Relaxed structures from a DFT study of these cases:
- the etch reaction Ir(s) + 2 Hhfac(g) → Ir(hfac)2(g) + H2(g) of bulk Ir (Fm-3m)
- the added Ir atom (originally bonded to 3 Ir) carrying 1 hfac on Ir(111) with an adatom
- the reaction Ir* + 2 Hhfac(g) → Ir(hfac)2(g) + H2(g) at the added Ir atom (originally bonded to 3 Ir) on Ir(111) with an adatom
- the reaction Ir(hfac)2* → Ir(hfac)2(g) at the added Ir atom (originally bonded to 3 Ir) on Ir(111) with an adatom
- the reaction Ir(hfac)* + Hhfac(g) → Ir(hfac)2* + 0.5 H2(g) at the added Ir atom (originally bonded to 3 Ir) on Ir(111) with an adatom
- the added Ir atom (originally bonded to 3 Ir) carrying 2 hfac on Ir(111) with an adatom

They can include metastable forms and reference structures, such as a clean host or a free molecule. Learned potentials proposed many of the starting structures, and made any amorphous part.

A slab (C10F12H2Ir76O4), relaxed in r2SCAN+rVV10 with the first 25 atoms held:
104
Lattice="13.5546 0 0 6.7773 11.7386 0 0 0 25" pbc="T T F"
Ir 1.356 0.783 6
Ir 4.066 0.783 6
Ir 6.777 0.783 6
Ir 9.488 0.783 6
Ir 12.199 0.783 6
Ir 2.711 3.13 6
Ir 5.422 3.13 6
Ir 8.133 3.13 6
Ir 10.844 3.13 6
Ir 13.555 3.13 6
Ir 4.066 5.478 6
Ir 6.777 5.478 6
Ir 9.488 5.478 6
Ir 12.199 5.478 6
Ir 14.91 5.478 6
Ir 5.422 7.826 6
Ir 8.133 7.826 6
Ir 10.844 7.826 6
Ir 13.555 7.826 6
Ir 16.265 7.826 6
Ir 6.777 10.173 6
Ir 9.488 10.173 6
Ir 12.199 10.173 6
Ir 14.91 10.173 6
Ir 17.621 10.173 6
Ir 2.72 1.588 8.134
Ir 8.122 1.568 8.146
Ir 13.558 1.57 8.135
Ir 9.496 3.908 8.128
Ir 12.216 3.917 8.143
Ir 8.129 6.269 8.122
Ir 6.772 8.611 8.138
Ir 17.62 8.6 8.148
Ir 8.138 10.958 8.141
Ir 10.851 10.961 8.135
Ir 13.549 10.954 8.149
Ir 16.264 10.956 8.146
Ir 18.971 10.964 8.143
Ir 5.436 1.585 8.153
Ir 10.816 1.576 8.2
Ir 4.09 3.929 8.192
Ir 6.769 3.908 8.162
Ir 14.895 3.932 8.189
Ir 5.42 6.236 8.183
Ir 13.55 6.249 8.188
Ir 16.263 6.249 8.152
Ir 10.863 6.257 8.181
Ir 9.494 8.594 8.168
Ir 12.199 8.584 8.166
Ir 14.902 8.598 8.153
Ir 8.15 4.767 10.211
Ir 2.711 0.009 10.291
Ir 5.422 0.002 10.3
Ir 1.364 2.334 10.303
Ir 4.044 2.328 10.3
Ir 9.473 2.344 10.335
Ir 12.245 2.296 10.285
Ir 10.858 4.638 10.273
Ir 16.269 4.708 10.325
Ir 17.609 7.046 10.31
Ir 6.77 7.094 10.286
Ir 9.46 7.063 10.317
Ir 14.952 7.054 10.305
Ir 8.128 9.402 10.297
Ir 10.833 9.428 10.291
Ir 13.558 9.404 10.298
Ir 16.274 9.383 10.302
Ir 18.971 9.404 10.294
Ir 6.786 11.726 10.295
Ir 14.915 11.701 10.293
Ir 17.618 11.722 10.307
Ir 6.806 2.331 10.369
Ir 12.209 7.084 10.421
Ir 5.469 4.677 10.471
Ir 13.515 4.695 10.453
C 7.235 2.91 12.339
O 11.267 4.377 12.291
O 8.628 3.245 12.396
C 12.557 4.993 12.372
C 6.195 3.999 12.536
C 12.49 6.488 12.512
Ir 9.35 5.148 12.563
H 13.447 6.908 12.811
H 5.258 3.585 12.901
C 6.483 5.264 13.113
C 11.393 7.188 13.097
F 7.919 0.808 13.247
O 7.601 5.863 13.197
O 10.175 6.858 13.225
F 5.816 1.313 13.41
C 7.06 1.825 13.406
F 13.329 3.004 13.436
F 10.77 9.464 13.397
F 5.357 7.318 13.526
F 12.891 9.022 13.49
C 13.27 4.334 13.551
F 4.158 5.514 13.622
F 14.521 4.801 13.686
C 11.67 8.545 13.767
C 5.373 6.023 13.854
F 7.278 2.34 14.633
F 12.613 4.608 14.701
F 11.582 8.391 15.094
F 5.61 5.934 15.171

A slab (C10F12H2Ir76O4), relaxed in r2SCAN+rVV10 with the first 25 atoms held:
104
Lattice="13.5546 0 0 6.7773 11.7386 0 0 0 25" pbc="T T F"
Ir 1.356 0.783 6
Ir 4.066 0.783 6
Ir 6.777 0.783 6
Ir 9.488 0.783 6
Ir 12.199 0.783 6
Ir 2.711 3.13 6
Ir 5.422 3.13 6
Ir 8.133 3.13 6
Ir 10.844 3.13 6
Ir 13.555 3.13 6
Ir 4.066 5.478 6
Ir 6.777 5.478 6
Ir 9.488 5.478 6
Ir 12.199 5.478 6
Ir 14.91 5.478 6
Ir 5.422 7.826 6
Ir 8.133 7.826 6
Ir 10.844 7.826 6
Ir 13.555 7.826 6
Ir 16.265 7.826 6
Ir 6.777 10.173 6
Ir 9.488 10.173 6
Ir 12.199 10.173 6
Ir 14.91 10.173 6
Ir 17.621 10.173 6
Ir 2.708 1.571 8.133
Ir 5.424 1.57 8.134
Ir 8.138 1.575 8.142
Ir 10.843 1.574 8.141
Ir 13.549 1.575 8.142
Ir 4.066 3.931 8.131
Ir 6.797 3.927 8.147
Ir 14.89 3.927 8.147
Ir 8.127 10.946 8.137
Ir 13.56 10.945 8.138
Ir 10.843 10.95 8.124
Ir 9.5 3.932 8.208
Ir 12.187 3.933 8.209
Ir 8.133 6.249 8.157
Ir 5.445 6.28 8.183
Ir 10.843 6.253 8.18
Ir 13.554 6.25 8.156
Ir 16.241 6.281 8.184
Ir 6.774 8.578 8.17
Ir 9.484 8.595 8.152
Ir 12.203 8.595 8.152
Ir 14.913 8.579 8.17
Ir 17.621 8.594 8.16
Ir 16.264 10.944 8.153
Ir 18.978 10.943 8.153
Ir 2.718 0.008 10.283
Ir 5.414 0.008 10.284
Ir 8.133 0.003 10.293
Ir 13.554 0.002 10.294
Ir 1.369 2.318 10.282
Ir 4.066 2.344 10.286
Ir 6.763 2.317 10.283
Ir 9.502 2.295 10.304
Ir 12.185 2.294 10.304
Ir 2.747 4.673 10.278
Ir 5.385 4.675 10.278
Ir 9.493 7.091 10.282
Ir 12.193 7.091 10.282
Ir 17.622 7.053 10.325
Ir 5.415 9.38 10.309
Ir 8.13 9.434 10.289
Ir 10.843 9.441 10.28
Ir 13.559 9.434 10.289
Ir 16.272 9.381 10.309
Ir 17.622 11.715 10.304
Ir 8.078 4.622 10.39
Ir 13.609 4.623 10.39
Ir 10.844 4.7 10.388
Ir 6.858 7.058 10.474
Ir 14.828 7.06 10.475
O 9.25 6.915 12.307
O 12.437 6.916 12.307
C 7.84 6.617 12.377
C 13.846 6.619 12.377
C 7.556 5.148 12.461
C 14.131 5.15 12.462
H 6.493 4.963 12.616
H 15.195 4.966 12.617
Ir 10.843 5.61 12.806
C 8.348 4.219 13.197
C 13.34 4.221 13.198
F 1.652 2.728 13.29
F 6.477 2.732 13.3
F 7.523 8.722 13.44
F 14.162 8.725 13.439
O 9.569 4.293 13.489
O 12.119 4.295 13.491
C 7.302 7.408 13.562
C 14.384 7.411 13.562
F 8.444 1.892 13.656
F 13.24 1.897 13.672
F 5.985 7.215 13.723
F 15.701 7.219 13.723
C 7.691 2.979 13.819
C 13.998 2.982 13.82
F 7.908 7.005 14.703
F 13.777 7.009 14.703
F 7.535 3.189 15.133
F 14.169 3.2 15.131

A slab (C10F12H2Ir76O4), relaxed in r2SCAN+rVV10 with the first 25 atoms held:
104
Lattice="13.5546 0 0 6.7773 11.7386 0 0 0 25" pbc="T T F"
Ir 1.356 0.783 6
Ir 4.066 0.783 6
Ir 6.777 0.783 6
Ir 9.488 0.783 6
Ir 12.199 0.783 6
Ir 2.711 3.13 6
Ir 5.422 3.13 6
Ir 8.133 3.13 6
Ir 10.844 3.13 6
Ir 13.555 3.13 6
Ir 4.066 5.478 6
Ir 6.777 5.478 6
Ir 9.488 5.478 6
Ir 12.199 5.478 6
Ir 14.91 5.478 6
Ir 5.422 7.826 6
Ir 8.133 7.826 6
Ir 10.844 7.826 6
Ir 13.555 7.826 6
Ir 16.265 7.826 6
Ir 6.777 10.173 6
Ir 9.488 10.173 6
Ir 12.199 10.173 6
Ir 14.91 10.173 6
Ir 17.621 10.173 6
Ir 2.726 1.551 8.137
Ir 13.55 1.566 8.136
Ir 4.077 3.908 8.131
Ir 9.475 3.904 8.139
Ir 14.91 3.909 8.141
Ir 5.434 6.274 8.149
Ir 8.153 6.294 8.134
Ir 10.853 6.26 8.148
Ir 13.554 6.268 8.144
Ir 16.27 6.261 8.144
Ir 14.902 8.613 8.149
Ir 17.625 8.614 8.146
Ir 18.978 10.963 8.148
Ir 5.458 1.575 8.207
Ir 8.132 1.572 8.186
Ir 10.827 1.577 8.162
Ir 6.776 3.9 8.153
Ir 12.174 3.926 8.178
Ir 6.787 8.62 8.179
Ir 9.488 8.63 8.153
Ir 12.179 8.627 8.171
Ir 8.14 10.939 8.169
Ir 10.849 10.94 8.171
Ir 13.547 10.966 8.155
Ir 16.263 10.966 8.152
Ir 8.093 4.753 10.22
Ir 2.722 0.034 10.298
Ir 13.542 0.018 10.3
Ir 1.375 2.35 10.294
Ir 12.235 2.341 10.297
Ir 4.051 2.359 10.301
Ir 5.378 4.704 10.282
Ir 10.838 4.658 10.344
Ir 13.576 4.693 10.295
Ir 16.261 4.697 10.295
Ir 6.774 7.031 10.301
Ir 9.525 7.023 10.273
Ir 12.265 7.028 10.286
Ir 14.929 7.039 10.295
Ir 17.617 7.051 10.296
Ir 13.564 9.396 10.31
Ir 16.262 9.394 10.299
Ir 18.94 9.403 10.301
Ir 12.21 11.73 10.325
Ir 14.903 11.699 10.307
Ir 17.623 11.736 10.3
Ir 9.512 2.352 10.371
Ir 8.108 9.432 10.425
Ir 10.83 9.357 10.446
Ir 6.819 2.387 10.47
C 9.276 3.021 12.35
O 10.03 7.259 12.285
O 9.705 4.387 12.415
C 10.127 8.685 12.37
C 7.812 2.676 12.546
C 8.798 9.369 12.51
Ir 8.42 5.967 12.583
H 8.905 10.406 12.817
H 7.692 1.652 12.891
C 6.867 3.558 13.126
C 7.635 8.762 13.071
F 11.44 2.521 13.234
O 6.929 4.824 13.229
O 7.317 7.538 13.193
F 9.928 0.975 13.402
C 10.126 2.306 13.404
F 12.242 8.382 13.424
F 18.901 9.348 13.366
F 4.521 3.631 13.515
C 11.054 8.983 13.544
F 6.781 10.971 13.468
F 5.465 1.681 13.609
C 6.591 9.673 13.738
F 11.26 10.302 13.677
C 5.642 2.985 13.851
F 9.808 2.75 14.636
F 10.5 8.545 14.697
F 6.678 9.515 15.065
F 5.824 3.136 15.171

A slab (C10F12H2Ir76O4), relaxed in r2SCAN+rVV10 with the first 25 atoms held:
104
Lattice="13.5546 0 0 6.7773 11.7386 0 0 0 25" pbc="T T F"
Ir 1.356 0.783 6
Ir 4.066 0.783 6
Ir 6.777 0.783 6
Ir 9.488 0.783 6
Ir 12.199 0.783 6
Ir 2.711 3.13 6
Ir 5.422 3.13 6
Ir 8.133 3.13 6
Ir 10.844 3.13 6
Ir 13.555 3.13 6
Ir 4.066 5.478 6
Ir 6.777 5.478 6
Ir 9.488 5.478 6
Ir 12.199 5.478 6
Ir 14.91 5.478 6
Ir 5.422 7.826 6
Ir 8.133 7.826 6
Ir 10.844 7.826 6
Ir 13.555 7.826 6
Ir 16.265 7.826 6
Ir 6.777 10.173 6
Ir 9.488 10.173 6
Ir 12.199 10.173 6
Ir 14.91 10.173 6
Ir 17.621 10.173 6
Ir 2.71 1.559 8.139
Ir 5.422 1.558 8.14
Ir 8.126 1.555 8.148
Ir 10.843 1.557 8.14
Ir 13.561 1.556 8.148
Ir 4.066 3.934 8.142
Ir 6.772 3.924 8.138
Ir 9.483 3.912 8.135
Ir 12.204 3.912 8.136
Ir 14.915 3.924 8.137
Ir 10.844 6.261 8.127
Ir 9.471 8.617 8.146
Ir 12.216 8.617 8.145
Ir 16.26 10.947 8.145
Ir 18.982 10.947 8.145
Ir 5.441 6.282 8.192
Ir 8.123 6.273 8.18
Ir 13.563 6.273 8.18
Ir 16.246 6.283 8.191
Ir 6.788 8.6 8.178
Ir 14.899 8.6 8.179
Ir 17.621 8.598 8.168
Ir 8.134 10.933 8.165
Ir 10.843 10.936 8.173
Ir 13.553 10.932 8.165
Ir 2.723 0.017 10.296
Ir 5.411 0.017 10.296
Ir 8.134 0.014 10.291
Ir 10.845 0.002 10.292
Ir 13.553 0.014 10.292
Ir 1.354 2.345 10.294
Ir 6.778 2.344 10.294
Ir 9.49 2.338 10.292
Ir 12.196 2.338 10.293
Ir 4.067 2.358 10.298
Ir 10.843 4.647 10.278
Ir 2.717 4.676 10.304
Ir 5.415 4.677 10.304
Ir 8.132 4.655 10.289
Ir 13.557 4.655 10.288
Ir 9.539 7.022 10.264
Ir 12.148 7.022 10.264
Ir 17.622 7.049 10.324
Ir 10.843 9.397 10.305
Ir 16.295 9.398 10.305
Ir 18.946 9.397 10.306
Ir 8.111 9.405 10.404
Ir 13.577 9.404 10.405
Ir 6.835 7.036 10.459
Ir 14.851 7.036 10.458
C 8.165 8.942 12.475
C 13.524 8.936 12.475
C 7.442 7.595 12.557
Ir 10.844 7.648 12.557
C 14.244 7.587 12.556
O 9.477 9.012 12.899
O 12.213 9.008 12.901
H 6.44 7.662 12.977
H 15.246 7.651 12.976
O 9.408 6.282 13.104
O 12.275 6.278 13.105
C 8.159 6.476 13.08
C 13.525 6.47 13.079
F 6.1 9.983 13.134
F 15.594 9.967 13.131
F 7.903 11.183 13.292
F 13.799 11.176 13.294
C 7.431 9.937 13.391
C 14.264 9.928 13.391
F 7.854 4.157 13.505
F 13.822 4.151 13.51
F 6.074 5.395 13.547
F 15.607 5.382 13.544
C 7.385 5.368 13.815
C 14.296 5.361 13.816
F 14.142 9.55 14.675
F 7.553 9.559 14.675
F 14.148 5.547 15.135
F 7.539 5.551 15.134

A molecule (C10F12H2IrO4, net moment 1 μB), relaxed in r2SCAN+rVV10:
29
C10F12H2IrO4
Ir 0 0 0
O 1.569 -1.061 0.495
C 1.55 -2.332 0.611
C 2.916 -2.893 1.003
F 2.889 -4.225 1.144
F 3.825 -2.594 0.069
F 3.322 -2.362 2.162
C 0.473 -3.189 0.424
C -0.795 -2.753 0.064
C -1.926 -3.762 -0.128
F -2.951 -3.473 0.681
F -1.53 -5.014 0.135
F -2.369 -3.724 -1.39
O -1.181 -1.555 -0.148
H 0.63 -4.247 0.565
O -1.569 1.061 -0.495
C -1.55 2.332 -0.613
C -2.916 2.893 -1.005
F -3.335 2.342 -2.149
F -3.818 2.618 -0.055
F -2.882 4.222 -1.172
C -0.473 3.189 -0.425
C 0.795 2.753 -0.063
C 1.925 3.762 0.129
F 2.381 3.713 1.386
F 1.526 5.016 -0.119
F 2.943 3.482 -0.692
O 1.18 1.555 0.15
H -0.63 4.246 -0.567
